Relaxed point defects in Lu3Ga5O12 (Ia-3d)

Each is one defect in a periodic cell, named by the atoms that it adds and removes. Nearby atoms may have rearranged, and its site needn't be the most stable one. Unless it was free, the lattice is the bulk crystal's, which may come from another functional.

One interstitial Cu atom (CuGa20Lu12O48, charge +1), loosely relaxed in r2SCAN:
81
Lattice="6.0858 6.0858 -6.0858 6.0858 6.0858 6.0858 6.0858 -6.0858 -6.0858" pbc="T T T"
O 11.778 0.465 -10.253
Cu 10.203 1.672 -9.768
Ga 10.696 -0.481 -8.968
O 13.366 2.364 -8.855
O 9.555 0.853 -8.231
Ga 12.173 3.042 -7.617
O 8.452 3.384 -7.232
O 7.9 -0.332 -6.736
O 11.506 1.825 -6.412
O 12.877 4.258 -6.417
O 6.743 -4.234 -6.33
Ga 9.162 -1.496 -6.092
Lu 9.16 1.505 -6.05
Lu 15.204 4.556 -6.094
Ga 6.079 6.072 -6.055
Ga 12.186 6.084 -6.072
Ga 9.157 4.6 -6.027
O 6.808 1.844 -5.764
O 10.383 -0.329 -5.371
O 7.927 5.798 -5.378
O 14.021 6.445 -5.386
O 8.476 -2.69 -4.877
O 14.486 2.678 -4.868
O 9.864 3.374 -4.867
Lu 6.22 -2.829 -4.605
Ga 6.103 3.036 -4.563
Lu 12.177 3.049 -4.559
O 6.427 -0.639 -4.251
O 11.872 5.391 -4.251
O 12.489 0.727 -4.232
O 15.488 4.762 -3.794
O 8.829 1.213 -3.744
O 9.466 7.314 -3.742
O 7.324 3.746 -3.402
O 4.891 2.356 -3.347
O 13.442 8.472 -3.318
Ga 9.144 3.056 -3.067
Ga 10.672 6.105 -3.053
Ga 7.635 0.018 -3.031
Lu 10.659 -0.007 -3.034
Lu 4.597 0.074 -3.042
Lu 7.624 6.101 -3.044
Lu 13.707 6.058 -2.999
Ga 9.147 9.13 -3.038
O 4.87 -2.293 -2.734
O 10.953 2.339 -2.696
O 13.378 3.72 -2.695
O 8.808 -1.217 -2.351
O 9.47 4.891 -2.366
O 2.723 1.235 -2.283
O 11.863 6.83 -1.854
O 6.437 0.699 -1.815
O 5.917 5.258 -1.731
Lu 6.153 3.001 -1.487
Ga 12.156 3.038 -1.503
Lu 12.135 9.132 -1.489
O 8.419 2.738 -1.262
O 3.776 3.426 -1.243
O 9.818 8.81 -1.213
O 4.27 -0.305 -0.688
O 10.348 0.298 -0.712
O 7.932 6.432 -0.707
O 11.516 4.341 -0.376
Ga 9.122 1.519 -0.106
Lu 9.163 4.614 -0.081
Lu 3.06 1.543 0.021
Ga 6.133 6.08 0.049
Ga 12.183 6.139 -0.019
Ga 9.138 7.615 0.004
O 5.404 1.842 0.348
O 11.465 10.32 0.324
O 6.865 4.247 0.393
O 10.371 6.444 0.697
O 9.949 2.804 0.983
Ga 6.113 3.044 1.549
O 8.808 5.008 2.314
O 4.894 3.738 2.737
Ga 9.094 9.079 3.042
Ga 7.588 6.168 3.079
Ga 8.971 3.373 3.151
O 6.438 5.391 4.276

One interstitial Cu atom (CuGa20Lu12O48, charge +3), loosely relaxed in r2SCAN:
81
Lattice="6.0858 6.0858 -6.0858 6.0858 6.0858 6.0858 6.0858 -6.0858 -6.0858" pbc="T T T"
O 11.712 0.704 -10.239
Ga 10.984 -0.938 -9.698
O 13.14 2.224 -8.776
O 9.546 1.271 -8.478
Cu 11.376 1.338 -8.526
Ga 12.221 3.386 -7.609
O 8.448 3.4 -7.312
O 7.926 -0.304 -6.825
O 11.428 1.831 -6.723
O 6.754 -4.23 -6.351
O 12.894 4.325 -6.292
Ga 9.134 -1.513 -6.129
Lu 9.105 1.523 -6.1
Ga 9.153 4.572 -6.073
Lu 15.137 4.577 -6.104
O 6.81 1.849 -5.84
O 10.373 -0.302 -5.472
O 7.894 5.768 -5.377
O 14.013 6.475 -5.386
O 14.467 2.664 -4.891
O 9.892 3.331 -4.905
O 8.433 -2.68 -4.84
Lu 6.101 -2.866 -4.628
Ga 6.194 2.899 -4.544
Lu 12.193 3.064 -4.507
O 6.403 -0.629 -4.307
O 12.454 0.712 -4.313
O 11.882 5.421 -4.235
O 8.804 1.189 -3.775
O 15.353 4.788 -3.768
O 9.435 7.328 -3.691
O 4.874 2.437 -3.352
O 7.373 3.685 -3.387
O 13.409 8.452 -3.353
Ga 7.59 0.015 -3.063
Lu 10.624 -0.006 -3.075
Lu 4.529 0.061 -3.07
Lu 7.74 5.981 -3.055
Lu 13.746 6.13 -3.054
Ga 9.181 3.003 -3.042
Ga 15.113 2.974 -3.025
Ga 10.692 6.115 -3.039
O 4.886 -2.196 -2.743
O 10.963 2.279 -2.707
O 13.326 3.711 -2.712
O 9.516 4.857 -2.374
O 8.71 -1.268 -2.348
O 2.671 1.19 -2.333
O 5.792 5.258 -1.977
O 6.391 0.686 -1.836
O 11.862 6.849 -1.847
Lu 12.224 9.132 -1.566
Lu 6.147 2.97 -1.489
Ga 12.134 3.026 -1.512
O 8.48 2.703 -1.216
O 3.705 3.336 -1.226
O 9.844 8.862 -1.207
O 4.266 -0.298 -0.662
O 10.358 0.277 -0.68
O 7.896 6.398 -0.75
O 11.469 4.296 -0.37
Ga 12.164 6.108 -0.061
Lu 3.049 1.537 0.014
Ga 9.189 1.537 0.026
Lu 9.156 4.571 -0.022
Ga 6.117 6.014 -0.009
Ga 9.115 7.611 -0.041
Ga 6.083 0.077 0.054
O 6.813 4.239 0.296
O 5.369 1.859 0.355
O 10.349 6.452 0.668
O 11.461 10.476 0.692
O 9.88 2.772 1.215
Ga 6.121 3.058 1.516
O 8.783 4.91 2.295
O 4.911 3.78 2.698
Ga 3.142 3.07 3.008
Ga 9.119 3.125 3.012
Ga 7.572 6.088 2.997
O 6.401 5.369 4.249
Ga 6.129 6.129 5.995

One interstitial Cu atom (CuGa20Lu12O48, charge -1), loosely relaxed in r2SCAN:
81
Lattice="6.0858 6.0858 -6.0858 6.0858 6.0858 6.0858 6.0858 -6.0858 -6.0858" pbc="T T T"
O 11.788 0.38 -10.264
Cu 10.654 1.777 -9.577
Ga 10.651 -0.47 -8.976
O 13.407 2.315 -8.863
O 9.458 0.553 -8.054
Ga 12.15 3.016 -7.66
O 8.376 3.411 -7.195
O 7.789 -0.369 -6.671
O 11.498 1.82 -6.393
O 12.889 4.214 -6.381
O 6.749 -4.209 -6.312
Ga 9.144 -1.465 -6.144
Lu 9.127 1.491 -6.066
Lu 15.178 4.548 -6.103
Ga 12.181 6.055 -6.084
Ga 9.141 4.599 -6.018
O 6.775 1.889 -5.793
O 10.369 -0.341 -5.357
O 7.911 5.809 -5.38
O 14.017 6.44 -5.392
O 8.495 -2.656 -4.875
O 14.465 2.644 -4.866
O 9.861 3.37 -4.862
Lu 6.248 -2.661 -4.603
Lu 12.174 3.033 -4.567
Ga 6.084 3.076 -4.578
O 6.446 -0.46 -4.339
O 11.857 5.364 -4.257
O 12.495 0.69 -4.237
O 15.483 4.729 -3.851
O 9.474 7.302 -3.761
O 8.824 1.212 -3.743
O 4.89 2.386 -3.35
O 7.326 3.746 -3.419
O 13.409 8.423 -3.308
Ga 9.133 3.044 -3.064
Ga 10.662 6.086 -3.068
Ga 7.606 0.03 -3.017
Lu 10.649 -0.012 -3.043
Lu 4.597 0.103 -3.048
Lu 7.611 6.1 -3.045
Lu 13.711 6.064 -2.996
Ga 9.142 9.122 -3.045
Ga 3.003 -2.873 -2.895
O 5.312 -1.871 -2.708
O 10.953 2.33 -2.693
O 13.362 3.722 -2.69
O 8.783 -1.218 -2.365
O 9.458 4.882 -2.36
O 2.703 1.226 -2.296
O 11.831 6.846 -1.875
O 6.432 0.734 -1.794
O 5.903 5.224 -1.746
Lu 6.147 2.999 -1.477
Ga 12.134 3.044 -1.481
Lu 12.158 9.156 -1.511
O 8.384 2.711 -1.278
O 3.741 3.395 -1.244
O 9.804 8.804 -1.217
O 10.327 0.272 -0.738
O 7.898 6.409 -0.724
O 4.245 -0.278 -0.643
O 11.491 4.393 -0.41
Ga 9.138 1.52 -0.084
Ga 12.149 0.014 0.015
Lu 3.042 1.556 0.028
Lu 9.168 4.565 -0.042
Ga 6.104 6.064 0.032
Ga 12.121 6.202 -0.047
Ga 9.085 7.605 -0.027
O 5.394 1.837 0.349
O 11.45 10.335 0.293
O 6.853 4.238 0.405
O 10.312 6.449 0.694
O 10.039 2.783 0.852
Ga 6.115 3.017 1.56
O 8.849 4.927 2.366
O 4.886 3.747 2.736
Ga 9.076 9.077 3.034
Ga 7.612 6.106 3.055
O 6.424 5.414 4.27

One interstitial Cu atom (CuGa20Lu12O48, atomic moments summing to 0.7 μB), loosely relaxed in r2SCAN:
81
Lattice="6.0858 6.0858 -6.0858 6.0858 6.0858 6.0858 6.0858 -6.0858 -6.0858" pbc="T T T"
O 11.785 0.438 -10.255
Cu 10.285 1.698 -9.746
Ga 10.683 -0.478 -8.964
O 13.372 2.354 -8.862
O 9.54 0.814 -8.199
Ga 12.183 3.053 -7.624
O 8.428 3.393 -7.215
O 7.886 -0.332 -6.725
O 11.51 1.834 -6.414
O 12.89 4.258 -6.405
O 6.751 -4.231 -6.326
Ga 9.164 -1.49 -6.1
Lu 9.164 1.503 -6.055
Lu 15.201 4.554 -6.092
Ga 6.076 6.076 -6.057
Ga 12.189 6.085 -6.066
Ga 9.156 4.601 -6.02
O 6.805 1.849 -5.767
O 10.383 -0.328 -5.365
O 7.927 5.803 -5.372
O 14.024 6.445 -5.386
O 8.478 -2.683 -4.878
O 14.482 2.668 -4.868
O 9.87 3.373 -4.863
Lu 6.225 -2.806 -4.613
Ga 6.1 3.043 -4.565
Lu 12.179 3.048 -4.56
O 6.432 -0.622 -4.258
O 12.485 0.729 -4.236
O 11.873 5.385 -4.248
O 15.481 4.752 -3.803
O 8.829 1.214 -3.748
O 9.468 7.312 -3.745
O 4.891 2.353 -3.351
O 7.324 3.748 -3.403
O 13.41 8.456 -3.309
Ga 9.142 3.055 -3.066
Ga 10.672 6.103 -3.053
Ga 7.632 0.025 -3.026
Lu 10.662 -0.005 -3.037
Lu 4.596 0.072 -3.038
Lu 7.62 6.103 -3.043
Lu 13.712 6.069 -3.001
Ga 9.146 9.128 -3.038
O 4.916 -2.231 -2.734
O 10.953 2.338 -2.695
O 13.374 3.72 -2.696
O 8.802 -1.216 -2.352
O 9.469 4.889 -2.359
O 2.721 1.235 -2.283
O 11.858 6.833 -1.853
O 6.433 0.705 -1.81
O 5.914 5.247 -1.732
Lu 6.147 2.999 -1.487
Ga 12.156 3.036 -1.497
Lu 12.129 9.134 -1.495
O 8.405 2.729 -1.27
O 3.768 3.416 -1.241
O 9.814 8.806 -1.211
O 4.269 -0.301 -0.679
O 10.343 0.285 -0.725
O 7.93 6.425 -0.713
O 11.523 4.358 -0.389
Ga 9.131 1.518 -0.104
Lu 9.163 4.598 -0.07
Lu 3.057 1.547 0.02
Ga 6.131 6.08 0.045
Ga 12.176 6.15 -0.022
Ga 9.132 7.607 0.003
O 5.392 1.842 0.345
O 11.46 10.319 0.316
O 6.861 4.241 0.391
O 10.364 6.438 0.701
O 10.004 2.795 0.923
Ga 6.105 3.04 1.551
O 8.805 4.996 2.319
O 4.884 3.749 2.737
Ga 9.089 9.077 3.04
Ga 7.588 6.163 3.072
Ga 8.973 3.351 3.165
O 6.433 5.396 4.274

One interstitial Cu atom (CuGa20Lu12O48, charge +2, atomic moments summing to 1 μB), loosely relaxed in r2SCAN:
81
Lattice="6.0858 6.0858 -6.0858 6.0858 6.0858 6.0858 6.0858 -6.0858 -6.0858" pbc="T T T"
O 11.797 0.715 -10.273
Ga 11.005 -0.891 -9.745
O 13.329 2.349 -8.795
Cu 11.291 1.248 -8.464
O 9.424 1.293 -8.446
Ga 12.25 3.298 -7.616
O 8.414 3.426 -7.301
O 7.917 -0.318 -6.808
O 11.49 1.832 -6.61
O 6.773 -4.225 -6.382
O 12.893 4.325 -6.325
Ga 9.146 -1.512 -6.137
Lu 9.103 1.533 -6.12
Ga 9.15 4.582 -6.077
Lu 15.13 4.577 -6.112
O 6.801 1.838 -5.844
O 10.372 -0.295 -5.472
O 7.91 5.781 -5.382
O 14.007 6.471 -5.386
O 8.445 -2.682 -4.876
O 14.468 2.669 -4.898
O 9.871 3.345 -4.902
Lu 6.104 -2.927 -4.605
Ga 6.188 2.894 -4.547
Lu 12.175 3.052 -4.537
O 6.399 -0.653 -4.289
O 12.467 0.699 -4.274
O 11.878 5.406 -4.252
O 8.798 1.199 -3.78
O 15.376 4.796 -3.774
O 9.469 7.321 -3.72
O 4.875 2.392 -3.365
O 7.362 3.693 -3.392
O 13.36 8.476 -3.368
Lu 4.539 0.03 -3.055
Ga 7.594 0.016 -3.062
Lu 10.617 -0.006 -3.062
Lu 7.742 6.029 -3.062
Ga 10.697 6.105 -3.051
Ga 9.172 3.014 -3.047
Ga 15.125 2.975 -3.039
Lu 13.751 6.137 -3.043
O 4.885 -2.248 -2.724
O 10.959 2.295 -2.713
O 13.339 3.714 -2.728
O 9.508 4.864 -2.37
O 8.75 -1.222 -2.34
O 2.685 1.188 -2.334
O 5.796 5.271 -1.999
O 6.398 0.697 -1.838
O 11.862 6.827 -1.843
Lu 12.195 9.132 -1.572
Lu 6.135 2.985 -1.502
Ga 12.145 3.038 -1.525
O 8.473 2.71 -1.217
O 3.727 3.347 -1.245
O 9.858 8.864 -1.194
O 4.269 -0.298 -0.678
O 10.358 0.286 -0.665
O 7.905 6.402 -0.746
O 11.467 4.277 -0.355
Ga 12.218 0.058 -0.067
Ga 12.167 6.087 -0.05
Ga 6.084 0.067 0.04
Lu 3.053 1.542 0.006
Ga 9.176 1.538 0.024
Lu 9.153 4.568 -0.016
Ga 6.125 6.048 0.019
Ga 9.13 7.611 -0.035
O 5.369 1.861 0.333
O 6.794 4.254 0.29
O 10.348 6.434 0.672
O 11.46 10.461 0.682
O 9.863 2.763 1.219
Ga 6.074 3.078 1.508
O 8.786 4.898 2.309
O 4.865 3.783 2.699
Ga 3.062 3.062 3.025
Ga 9.099 3.101 3.026
Ga 7.578 6.074 3.028
O 6.387 5.368 4.265

One interstitial Ag atom (AgGa20Lu12O48, charge +1), loosely relaxed in r2SCAN:
81
Lattice="6.0858 6.0858 -6.0858 6.0858 6.0858 6.0858 6.0858 -6.0858 -6.0858" pbc="T T T"
O 11.826 0.075 -10.245
Ag 10.766 1.729 -9.438
Ga 10.624 -0.678 -8.892
O 13.377 2.377 -8.888
O 9.474 0.625 -8.117
Ga 12.232 3.097 -7.613
O 8.532 3.355 -7.349
O 7.808 -0.398 -6.684
O 11.517 1.854 -6.448
O 12.904 4.285 -6.404
O 6.705 -4.222 -6.256
Ga 9.181 -1.465 -6.126
Lu 9.133 1.494 -6.07
Ga 9.182 4.573 -6.106
Lu 15.206 4.566 -6.101
Ga 6.074 6.04 -6.054
Ga 12.184 6.098 -6.065
O 6.828 1.872 -5.799
O 10.383 -0.311 -5.366
O 7.961 5.776 -5.445
O 13.994 6.447 -5.364
O 8.543 -2.676 -4.896
O 14.448 2.646 -4.879
O 9.852 3.365 -4.898
Lu 6.354 -2.648 -4.626
Ga 6.1 3.053 -4.588
Lu 12.158 3.054 -4.564
O 6.436 -0.518 -4.251
O 11.842 5.378 -4.264
O 12.471 0.74 -4.239
O 15.422 4.732 -3.857
O 8.843 1.224 -3.751
O 9.454 7.306 -3.755
O 4.886 2.382 -3.364
O 7.332 3.712 -3.404
O 13.435 8.433 -3.339
Ga 9.15 3.049 -3.072
Ga 15.14 2.984 -3.076
Lu 7.621 6.052 -3.051
Ga 10.653 6.095 -3.067
Lu 10.654 0.002 -3.037
Lu 4.596 0.122 -3.037
Ga 7.649 0.068 -3.003
Lu 13.689 6.031 -2.999
Ga 9.171 9.124 -3.044
O 4.957 -2.173 -2.761
O 10.952 2.333 -2.699
O 13.344 3.704 -2.675
O 8.805 -1.208 -2.364
O 9.47 4.874 -2.371
O 2.701 1.271 -2.248
O 11.837 6.823 -1.863
O 6.446 0.727 -1.796
O 5.941 5.245 -1.706
Lu 6.185 3.004 -1.485
Ga 12.125 3.022 -1.476
Lu 12.148 9.119 -1.522
O 3.803 3.524 -1.326
O 8.449 2.733 -1.248
O 9.803 8.806 -1.231
O 4.289 -0.294 -0.712
O 10.333 0.342 -0.661
O 7.923 6.435 -0.725
O 11.442 4.314 -0.342
Lu 9.136 4.629 -0.082
Lu 3.055 1.528 0.027
Ga 9.101 1.547 -0.008
Ga 6.127 6.095 0.041
Ga 12.142 6.176 -0.028
Ga 9.122 7.618 -0.017
O 11.446 10.267 0.247
O 5.371 1.858 0.336
O 6.868 4.249 0.412
O 10.364 6.467 0.686
O 9.668 2.866 1.17
Ga 6.104 3.036 1.541
O 8.805 5.089 2.325
O 4.9 3.74 2.735
Ga 8.947 3.373 2.975
Ga 7.571 6.209 3.086
O 6.425 5.411 4.272

One interstitial Ag atom (AgGa20Lu12O48, charge +3), loosely relaxed in r2SCAN:
81
Lattice="6.0858 6.0858 -6.0858 6.0858 6.0858 6.0858 6.0858 -6.0858 -6.0858" pbc="T T T"
O 11.663 0.199 -10.185
O 13.206 2.427 -8.853
Ga 10.522 -0.924 -8.83
Ag 11.395 1.45 -8.626
O 9.608 0.717 -8.236
Ga 12.252 3.532 -7.606
O 8.559 3.337 -7.362
O 7.874 -0.3 -6.792
O 11.446 2.044 -6.642
O 6.679 -4.249 -6.26
O 12.956 4.408 -6.267
Ga 9.136 -1.458 -6.114
Ga 9.178 4.558 -6.105
Lu 15.227 4.583 -6.115
Ga 18.219 6.06 -6.086
Lu 9.093 1.528 -6.044
O 6.824 1.878 -5.8
O 10.397 -0.282 -5.444
O 7.908 5.736 -5.417
O 13.976 6.551 -5.341
O 8.475 -2.686 -4.917
O 14.411 2.607 -4.919
O 9.861 3.359 -4.879
Lu 6.138 -2.715 -4.65
Ga 6.1 3.03 -4.583
Lu 12.156 3.063 -4.546
O 6.42 -0.564 -4.307
O 12.457 0.727 -4.301
O 11.824 5.44 -4.241
O 15.33 4.735 -3.906
O 8.839 1.199 -3.762
O 9.364 7.301 -3.72
O 4.862 2.43 -3.356
O 7.354 3.654 -3.391
O 13.481 8.448 -3.336
Ga 7.617 0.052 -3.057
Lu 4.558 0.158 -3.079
Ga 15.068 2.951 -3.131
Lu 7.659 5.873 -3.097
Lu 13.665 6.093 -3.09
Lu 10.64 -0.013 -3.05
Ga 9.187 3.003 -3.04
Ga 10.631 6.127 -3.034
O 4.891 -2.109 -2.761
O 10.97 2.282 -2.713
O 13.308 3.702 -2.711
O 8.731 -1.255 -2.391
O 9.494 4.845 -2.365
O 2.668 1.263 -2.264
O 11.834 6.873 -1.873
O 6.418 0.697 -1.823
O 5.949 5.197 -1.736
Lu 6.244 2.946 -1.474
Ga 12.128 2.999 -1.495
Lu 12.189 9.153 -1.522
O 3.779 3.668 -1.43
O 9.787 8.834 -1.252
O 8.514 2.717 -1.195
O 7.908 6.39 -0.756
O 4.273 -0.289 -0.682
O 10.322 0.316 -0.695
O 11.462 4.325 -0.393
Ga 12.153 6.178 -0.067
Ga 9.102 7.608 -0.073
Lu 2.98 1.497 0.034
Lu 9.174 4.602 -0.046
Ga 6.075 0.107 0.062
Ga 9.191 1.552 0.073
Ga 6.178 5.959 0.068
O 5.304 1.899 0.33
O 11.467 10.317 0.304
O 6.907 4.186 0.4
O 10.361 6.479 0.654
O 9.92 2.755 1.299
Ga 6.127 3.009 1.554
O 8.803 5.04 2.285
O 4.907 3.746 2.711
Ga 3.106 3.05 2.997
Ga 9.072 3.306 2.967
Ga 7.568 6.166 3.037
O 6.418 5.411 4.245

One interstitial Ag atom (AgGa20Lu12O48, charge -1), loosely relaxed in r2SCAN:
81
Lattice="6.0858 6.0858 -6.0858 6.0858 6.0858 6.0858 6.0858 -6.0858 -6.0858" pbc="T T T"
O 11.826 0.157 -10.273
Ag 10.75 1.769 -9.42
Ga 10.66 -0.633 -8.955
O 13.411 2.307 -8.899
O 9.491 0.371 -7.968
Ga 12.228 3.052 -7.634
O 8.332 3.422 -7.21
O 7.737 -0.359 -6.665
O 11.521 1.839 -6.406
O 12.923 4.235 -6.353
O 6.711 -4.199 -6.283
Ga 9.148 -1.419 -6.201
Lu 9.11 1.501 -6.082
Ga 9.142 4.603 -6.062
Lu 15.186 4.566 -6.115
Ga 12.189 6.07 -6.088
Ga 18.235 6.083 -6.08
O 6.768 1.901 -5.819
O 10.376 -0.327 -5.364
O 7.934 5.828 -5.427
O 14.012 6.458 -5.399
O 8.509 -2.617 -4.91
O 14.445 2.628 -4.874
O 9.867 3.378 -4.895
Lu 6.285 -2.574 -4.624
Lu 12.169 3.039 -4.564
Ga 6.076 3.081 -4.604
O 6.429 -0.389 -4.363
O 11.871 5.374 -4.26
O 12.49 0.693 -4.245
O 15.443 4.714 -3.881
O 8.822 1.218 -3.78
O 9.477 7.318 -3.791
O 7.333 3.745 -3.462
O 4.891 2.401 -3.362
O 13.368 8.408 -3.324
Lu 10.638 -0.004 -3.057
Ga 9.13 3.045 -3.102
Ga 15.139 2.975 -3.075
Lu 7.625 6.086 -3.073
Ga 10.659 6.1 -3.098
Lu 4.599 0.11 -3.045
Ga 7.598 0.054 -3.034
Lu 13.71 6.053 -2.993
O 5.461 -1.809 -2.689
O 10.947 2.332 -2.705
O 13.351 3.713 -2.687
O 8.769 -1.201 -2.384
O 9.461 4.886 -2.397
O 2.692 1.237 -2.284
O 11.812 6.857 -1.893
O 6.441 0.751 -1.799
O 5.95 5.2 -1.739
Lu 6.175 2.989 -1.496
Ga 12.119 3.04 -1.478
Lu 12.13 9.155 -1.523
O 8.386 2.706 -1.33
O 3.748 3.421 -1.28
O 9.771 8.812 -1.248
O 7.886 6.429 -0.756
O 4.263 -0.273 -0.658
O 10.322 0.294 -0.735
O 11.47 4.398 -0.421
Ga 9.13 1.544 -0.09
Lu 9.158 4.599 -0.094
Ga 12.087 6.231 -0.066
Lu 3.045 1.577 0.01
Ga 6.109 6.075 0.022
Ga 9.07 7.618 -0.046
O 11.417 10.305 0.248
O 5.382 1.852 0.328
O 6.874 4.238 0.409
O 10.292 6.464 0.675
O 9.919 2.855 0.856
Ga 6.09 3.035 1.541
O 8.855 4.952 2.391
O 4.875 3.763 2.723
Ga 3.051 3.049 3.014
Ga 8.984 3.219 3.133
Ga 7.603 6.121 3.057
O 6.404 5.428 4.256

One interstitial Ag atom (AgGa20Lu12O48, atomic moments summing to 0.8 μB), loosely relaxed in r2SCAN:
81
Lattice="6.0858 6.0858 -6.0858 6.0858 6.0858 6.0858 6.0858 -6.0858 -6.0858" pbc="T T T"
O 11.846 0.024 -10.25
Ag 10.744 1.681 -9.472
Ga 10.624 -0.679 -8.877
O 13.39 2.366 -8.889
O 9.466 0.563 -8.061
Ga 12.208 3.083 -7.631
O 8.478 3.376 -7.308
O 7.785 -0.398 -6.666
O 11.515 1.85 -6.425
O 12.904 4.268 -6.4
O 6.709 -4.215 -6.257
Ga 9.17 -1.455 -6.129
Lu 9.131 1.496 -6.073
Ga 9.176 4.581 -6.094
Lu 15.199 4.564 -6.109
Ga 6.074 6.044 -6.054
Ga 12.187 6.091 -6.069
O 6.818 1.877 -5.796
O 10.382 -0.317 -5.354
O 7.963 5.794 -5.437
O 13.999 6.446 -5.376
O 8.531 -2.664 -4.894
O 14.447 2.642 -4.878
O 9.86 3.372 -4.892
Lu 6.316 -2.64 -4.618
Ga 6.094 3.068 -4.59
Lu 12.159 3.05 -4.567
O 6.439 -0.493 -4.268
O 11.851 5.374 -4.262
O 12.478 0.73 -4.233
O 15.423 4.727 -3.86
O 8.843 1.224 -3.755
O 9.47 7.31 -3.767
O 4.886 2.393 -3.362
O 7.336 3.715 -3.412
O 13.425 8.424 -3.338
Ga 9.148 3.049 -3.077
Ga 15.136 2.981 -3.076
Ga 10.658 6.096 -3.072
Lu 10.653 0.004 -3.034
Lu 4.594 0.113 -3.031
Ga 7.642 0.069 -3.008
Lu 13.7 6.047 -2.999
Lu 7.632 6.066 -3.05
O 5.036 -2.056 -2.737
O 10.952 2.335 -2.697
O 13.343 3.706 -2.678
O 8.8 -1.203 -2.368
O 9.47 4.877 -2.375
O 2.698 1.267 -2.253
O 11.836 6.829 -1.867
O 6.444 0.732 -1.797
O 5.952 5.232 -1.702
Lu 6.188 3 -1.482
Ga 12.127 3.027 -1.472
Lu 12.16 9.124 -1.526
O 8.433 2.724 -1.269
O 3.793 3.516 -1.317
O 9.796 8.805 -1.238
O 4.281 -0.276 -0.688
O 10.332 0.327 -0.675
O 7.914 6.438 -0.726
O 11.446 4.335 -0.362
Lu 9.138 4.625 -0.084
Lu 3.051 1.547 0.028
Ga 9.113 1.55 -0.021
Ga 6.122 6.09 0.044
Ga 12.13 6.187 -0.03
Ga 9.114 7.621 -0.025
O 11.436 10.265 0.233
O 5.375 1.859 0.334
O 6.872 4.246 0.412
O 10.348 6.47 0.689
O 9.712 2.887 1.09
Ga 6.109 3.034 1.544
O 8.808 5.047 2.342
O 4.898 3.747 2.735
Ga 3.08 3.04 3.037
Ga 9.009 3.317 3.009
Ga 7.582 6.182 3.084
O 6.42 5.417 4.274

One interstitial Ag atom (AgGa20Lu12O48, charge +2, atomic moments summing to 0.9 μB), loosely relaxed in r2SCAN:
81
Lattice="6.0858 6.0858 -6.0858 6.0858 6.0858 6.0858 6.0858 -6.0858 -6.0858" pbc="T T T"
O 11.726 -0.046 -10.221
Ag 11.117 1.628 -9.266
O 13.31 2.37 -8.919
Ga 10.508 -0.813 -8.758
O 9.492 0.746 -8.239
Ga 12.28 3.148 -7.556
O 8.532 3.342 -7.357
O 7.86 -0.327 -6.721
O 11.541 1.866 -6.444
O 12.915 4.335 -6.372
O 6.668 -4.239 -6.235
Ga 9.17 -1.448 -6.103
Lu 9.142 1.517 -6.064
Ga 9.169 4.563 -6.113
Lu 15.199 4.573 -6.106
O 6.834 1.886 -5.791
O 10.39 -0.296 -5.379
O 7.925 5.753 -5.427
O 13.975 6.494 -5.365
O 8.514 -2.683 -4.929
O 14.424 2.63 -4.905
O 9.844 3.372 -4.889
Lu 6.29 -2.612 -4.662
Ga 6.087 3.053 -4.58
Lu 12.144 3.055 -4.549
O 11.823 5.409 -4.27
O 6.416 -0.519 -4.25
O 12.482 0.727 -4.234
O 15.361 4.745 -3.883
O 8.84 1.223 -3.751
O 9.414 7.299 -3.749
O 4.863 2.395 -3.359
O 7.331 3.691 -3.384
O 13.454 8.445 -3.368
Ga 9.16 3.034 -3.054
Ga 15.098 2.975 -3.119
Ga 10.638 6.106 -3.054
Lu 13.669 6.071 -3.071
Lu 10.654 -0.006 -3.048
Ga 7.641 0.072 -3.005
Lu 4.581 0.154 -3.032
Lu 7.619 5.978 -3.048
O 4.914 -2.272 -2.711
O 10.951 2.315 -2.701
O 13.326 3.704 -2.681
O 8.779 -1.229 -2.392
O 9.472 4.863 -2.365
O 2.684 1.286 -2.24
O 11.838 6.849 -1.878
O 6.433 0.739 -1.803
O 5.944 5.286 -1.699
Lu 6.219 3.015 -1.475
Ga 12.124 3.003 -1.484
Lu 12.17 9.127 -1.533
O 3.818 3.699 -1.425
O 9.779 8.818 -1.251
O 8.483 2.737 -1.202
O 4.265 -0.292 -0.714
O 10.324 0.324 -0.675
O 7.949 6.414 -0.734
O 11.468 4.341 -0.378
Ga 12.158 6.205 -0.051
Ga 6.075 0.052 0.019
Lu 2.999 1.494 0.046
Ga 9.147 1.55 0.037
Lu 9.156 4.623 -0.048
Ga 6.153 6.103 0.048
Ga 9.133 7.617 -0.034
Ga 12.133 12.111 0.013
O 11.438 10.26 0.244
O 5.319 1.893 0.315
O 6.89 4.244 0.408
O 10.378 6.477 0.683
O 9.847 2.793 1.247
Ga 6.103 3.042 1.531
O 8.837 5.055 2.329
O 4.897 3.739 2.722
Ga 3.087 3.037 3.014
Ga 9.006 3.315 2.975
Ga 7.587 6.175 3.077
O 6.428 5.397 4.265
